Relaxed surfaces of ScN2Mg9 (R3m)

Miller indices refer to the conventional cell with roughly a = 3.2 Å, c = 76.7 Å. A slab's termination, or an adsorbate's site, needn't be the most stable one. Unless it was free, the lattice is the bulk crystal's, which may come from another functional.

A (0001) slab (9 Mg, 2 N and 1 Sc atoms), relaxed in r2SCAN with the first 6 atoms held:
12
Lattice="3.1937 0 0 -1.5968 2.7658 0 0 0 37.6566" pbc="T T F"
Mg 0 1.844 12.095
Mg 0 0 14.844
Mg 0 1.844 17.426
Mg 0 0 19.981
Mg 0 1.844 22.53
Mg 0 0 25.08
Mg 0 0 7.445
N 0 1.844 8.421
Sc 1.597 0.922 9.76
N 0 0 11.021
Mg 0 1.844 27.63
Mg 0 0 30.222

A (0001) slab (9 Mg, 2 N and 1 Sc atoms), relaxed in r2SCAN with the first 6 atoms held:
12
Lattice="3.1937 0 0 -1.5968 2.7658 0 0 0 37.7116" pbc="T T F"
Mg 0 0 12.587
Mg 0 1.844 15.136
Mg 0 0 17.686
Mg 0 1.844 20.238
Mg 0 0 22.813
Mg 0 1.844 25.616
Mg 0 0 7.444
Mg 0 1.844 10.037
N 1.597 0.922 26.701
Sc 0 0 27.953
N 0 1.844 29.301
Mg 1.597 0.922 30.267

A (1 0 -1 16) slab (45 Mg, 10 N and 5 Sc atoms), relaxed in r2SCAN with the first 14 atoms held:
60
Lattice="3.1937 0 0 0 29.5109 0 0 0 25.5773" pbc="T T F"
Mg 1.597 23.304 10.941
Mg 0 15.518 12.241
Mg 1.597 9.478 12.534
N 1.597 16.876 12.522
Mg 0 3.676 12.688
Sc 0 18.453 12.676
Mg 1.597 12.629 12.844
N 1.597 20.043 12.823
Mg 1.597 27.384 12.844
Mg 0 6.806 13.011
Mg 0 21.385 13.113
Mg 1.597 1.008 13.164
Mg 0 24.687 13.336
Mg 1.597 16.9 14.636
Mg 0 12.828 7.497
Mg 1.597 6.774 7.742
N 1.597 14.08 7.75
Mg 0 0.955 7.895
Sc 0 15.675 7.947
Mg 1.597 9.974 8.028
N 1.597 17.18 8.072
Mg 1.597 24.64 8.056
Mg 0 4.129 8.186
Mg 0 18.514 8.273
Mg 1.597 27.827 8.343
Mg 0 21.964 8.491
Mg 1.597 14.118 9.867
Mg 0 8.135 10.096
N 0 15.472 10.121
Mg 1.597 2.327 10.249
Sc 1.597 17.078 10.279
N 0 18.65 10.414
Mg 0 26.019 10.417
Mg 0 11.251 10.493
Mg 1.597 5.452 10.633
Mg 1.597 19.995 10.695
Mg 0 29.171 10.781
Mg 0 10.821 14.906
N 0 18.266 14.924
Mg 1.597 5.015 15.079
Sc 1.597 19.819 15.073
Mg 0 13.973 15.241
N 0 21.45 15.224
Mg 0 28.734 15.219
Mg 1.597 8.143 15.431
Mg 1.597 22.787 15.485
Mg 0 2.337 15.602
Mg 1.597 26.037 15.733
Mg 0 18.376 17.101
Mg 1.597 12.188 17.32
N 1.597 19.749 17.269
Sc 0 21.233 17.394
Mg 0 6.366 17.515
Mg 1.597 15.399 17.549
N 1.597 22.851 17.597
Mg 1.597 0.536 17.678
Mg 0 9.527 17.789
Mg 0 24.084 17.866
Mg 1.597 3.717 17.957
Mg 0 27.385 18.088
